Relaxed structures: BaAl4O7

A uniaxial stress strained BaAl4O7 along [001]. Positive strain is tensile. Indices refer to the conventional cell of the ordered crystal (C2/c). The atoms and the rest of the lattice relaxed, so that the only stress is the imposed one.

BaAl4O7 (C2/c), relaxed in HSE06 (VASP):
{"group": "C2/c", "cell": {"a": 13.223, "b": 9.236, "c": 5.618, "beta": 104.7}, "sites": [["Al", "8f", 0.1235, 0.4355, 0.7829], ["Al", "8f", 0.1737, 0.085, 0.7949], ["Ba", "4e", 0, 0.1961, 0.25], ["O", "4e", 0, 0.492, 0.25], ["O", "8f", 0.1248, 0.0289, 0.0416], ["O", "8f", 0.133, 0.258, 0.6972], ["O", "8f", 0.1879, 0.4496, 0.1073]]}

BaAl4O7 (C2/c), relaxed in PBEsol (VASP):
{"group": "C2/c", "cell": {"a": 13.216, "b": 9.235, "c": 5.619, "beta": 104.96}, "sites": [["Al", "8f", 0.123, 0.4367, 0.7792], ["Al", "8f", 0.1726, 0.0857, 0.7951], ["Ba", "4e", 0, 0.1945, 0.25], ["O", "4e", 0, 0.4866, 0.25], ["O", "8f", 0.1232, 0.0304, 0.0423], ["O", "8f", 0.1311, 0.2584, 0.6914], ["O", "8f", 0.1883, 0.4481, 0.1055]]}

BaAl4O7 (C2/c), +1.2% uniaxial strain along [001], relaxed in HSE06 (VASP):
{"group": "C2/c", "cell": {"a": 13.201, "b": 9.215, "c": 5.685, "beta": 105.09}, "sites": [["Al", "8f", 0.1237, 0.4361, 0.7835], ["Al", "8f", 0.1732, 0.0845, 0.795], ["Ba", "4e", 0, 0.1964, 0.25], ["O", "4e", 0, 0.4905, 0.25], ["O", "8f", 0.125, 0.028, 0.04], ["O", "8f", 0.1324, 0.258, 0.6989], ["O", "8f", 0.1878, 0.4504, 0.1064]]}

BaAl4O7 (C2/c), +1.2% uniaxial strain along [001], relaxed in PBEsol (VASP):
{"group": "C2/c", "cell": {"a": 13.191, "b": 9.213, "c": 5.686, "beta": 105.35}, "sites": [["Al", "8f", 0.1233, 0.4372, 0.7799], ["Al", "8f", 0.1721, 0.0851, 0.7952], ["Ba", "4e", 0, 0.1948, 0.25], ["O", "4e", 0, 0.4854, 0.25], ["O", "8f", 0.1234, 0.0297, 0.041], ["O", "8f", 0.1306, 0.2585, 0.6928], ["O", "8f", 0.1882, 0.4489, 0.1045]]}

BaAl4O7 (C2/c), +1.2% uniaxial strain along [001], relaxed in r2SCAN (VASP):
{"group": "C2/c", "cell": {"a": 13.17, "b": 9.227, "c": 5.681, "beta": 104.91}, "sites": [["Al", "8f", 0.1242, 0.436, 0.785], ["Al", "8f", 0.173, 0.0845, 0.7946], ["Ba", "4e", 0, 0.198, 0.25], ["O", "4e", 0, 0.4916, 0.25], ["O", "8f", 0.1248, 0.0279, 0.0401], ["O", "8f", 0.1331, 0.2583, 0.6994], ["O", "8f", 0.1878, 0.4499, 0.1077]]}

BaAl4O7 (C2/c), +2.4% uniaxial strain along [001], relaxed in HSE06 (VASP):
{"group": "C2/c", "cell": {"a": 13.179, "b": 9.195, "c": 5.752, "beta": 105.48}, "sites": [["Al", "8f", 0.124, 0.4367, 0.7842], ["Al", "8f", 0.1729, 0.084, 0.795], ["Ba", "4e", 0, 0.1967, 0.25], ["O", "4e", 0, 0.4891, 0.25], ["O", "8f", 0.1253, 0.027, 0.0385], ["O", "8f", 0.132, 0.2581, 0.7006], ["O", "8f", 0.1877, 0.4512, 0.1056]]}

BaAl4O7 (C2/c), +2.4% uniaxial strain along [001], relaxed in PBEsol (VASP):
{"group": "C2/c", "cell": {"a": 13.169, "b": 9.191, "c": 5.753, "beta": 105.74}, "sites": [["Al", "8f", 0.1236, 0.4377, 0.7807], ["Al", "8f", 0.1718, 0.0846, 0.795], ["Ba", "4e", 0, 0.1951, 0.25], ["O", "4e", 0, 0.4843, 0.25], ["O", "8f", 0.1237, 0.029, 0.0395], ["O", "8f", 0.1301, 0.2585, 0.694], ["O", "8f", 0.1881, 0.4496, 0.1038]]}

BaAl4O7 (C2/c), +2.4% uniaxial strain along [001], relaxed in r2SCAN (VASP):
{"group": "C2/c", "cell": {"a": 13.148, "b": 9.208, "c": 5.749, "beta": 105.31}, "sites": [["Al", "8f", 0.1244, 0.4365, 0.7857], ["Al", "8f", 0.1726, 0.084, 0.7947], ["Ba", "4e", 0, 0.1982, 0.25], ["O", "4e", 0, 0.4901, 0.25], ["O", "8f", 0.1251, 0.027, 0.0386], ["O", "8f", 0.1326, 0.2583, 0.701], ["O", "8f", 0.1877, 0.4507, 0.1068]]}

BaAl4O7 (C2/c), +3.6% uniaxial strain along [001], relaxed in HSE06 (VASP):
{"group": "C2/c", "cell": {"a": 13.16, "b": 9.176, "c": 5.82, "beta": 105.88}, "sites": [["Al", "8f", 0.1243, 0.4372, 0.785], ["Al", "8f", 0.1726, 0.0835, 0.7947], ["Ba", "4e", 0, 0.197, 0.25], ["O", "4e", 0, 0.4879, 0.25], ["O", "8f", 0.1258, 0.026, 0.0368], ["O", "8f", 0.1316, 0.2581, 0.7021], ["O", "8f", 0.1874, 0.4519, 0.105]]}

BaAl4O7 (C2/c), +3.6% uniaxial strain along [001], relaxed in PBEsol (VASP):
{"group": "C2/c", "cell": {"a": 13.145, "b": 9.171, "c": 5.821, "beta": 106.14}, "sites": [["Al", "8f", 0.1239, 0.4382, 0.7815], ["Al", "8f", 0.1714, 0.0841, 0.7948], ["Ba", "4e", 0, 0.1955, 0.25], ["O", "4e", 0, 0.4833, 0.25], ["O", "8f", 0.1241, 0.0282, 0.0379], ["O", "8f", 0.1297, 0.2585, 0.6952], ["O", "8f", 0.1879, 0.4503, 0.1032]]}

BaAl4O7 (C2/c), +3.6% uniaxial strain along [001], relaxed in r2SCAN (VASP):
{"group": "C2/c", "cell": {"a": 13.128, "b": 9.19, "c": 5.816, "beta": 105.72}, "sites": [["Al", "8f", 0.1247, 0.437, 0.7863], ["Al", "8f", 0.1723, 0.0835, 0.7945], ["Ba", "4e", 0, 0.1985, 0.25], ["O", "4e", 0, 0.489, 0.25], ["O", "8f", 0.1255, 0.0261, 0.037], ["O", "8f", 0.1322, 0.2583, 0.7026], ["O", "8f", 0.1875, 0.4515, 0.1061]]}

BaAl4O7 (C2/c), +3.6% uniaxial strain along [001], other dimensions held, relaxed in HSE06 (VASP):
{"group": "C2/c", "cell": {"a": 13.254, "b": 9.236, "c": 5.82, "beta": 105.21}, "sites": [["Al", "8f", 0.1241, 0.4363, 0.7865], ["Al", "8f", 0.1736, 0.0833, 0.7963], ["Ba", "4e", 0, 0.1965, 0.25], ["O", "4e", 0, 0.4903, 0.25], ["O", "8f", 0.1265, 0.0248, 0.0385], ["O", "8f", 0.1324, 0.2575, 0.7065], ["O", "8f", 0.1874, 0.4532, 0.1053]]}

BaAl4O7 (C2/c), +3.6% uniaxial strain along [001], other dimensions held, relaxed in PBEsol (VASP):
{"group": "C2/c", "cell": {"a": 13.249, "b": 9.234, "c": 5.821, "beta": 105.47}, "sites": [["Al", "8f", 0.1237, 0.4374, 0.783], ["Al", "8f", 0.1723, 0.0839, 0.7963], ["Ba", "4e", 0, 0.195, 0.25], ["O", "4e", 0, 0.4854, 0.25], ["O", "8f", 0.1247, 0.0268, 0.0394], ["O", "8f", 0.1302, 0.2578, 0.6998], ["O", "8f", 0.1879, 0.4519, 0.1034]]}

BaAl4O7 (C2/c), +3.6% uniaxial strain along [001], other dimensions held, relaxed in r2SCAN (VASP):
{"group": "C2/c", "cell": {"a": 13.226, "b": 9.249, "c": 5.816, "beta": 105.0}, "sites": [["Al", "8f", 0.1245, 0.4361, 0.7877], ["Al", "8f", 0.1734, 0.0833, 0.7963], ["Ba", "4e", 0, 0.198, 0.25], ["O", "4e", 0, 0.4913, 0.25], ["O", "8f", 0.1263, 0.025, 0.0391], ["O", "8f", 0.1329, 0.2576, 0.7068], ["O", "8f", 0.1874, 0.4528, 0.1061]]}
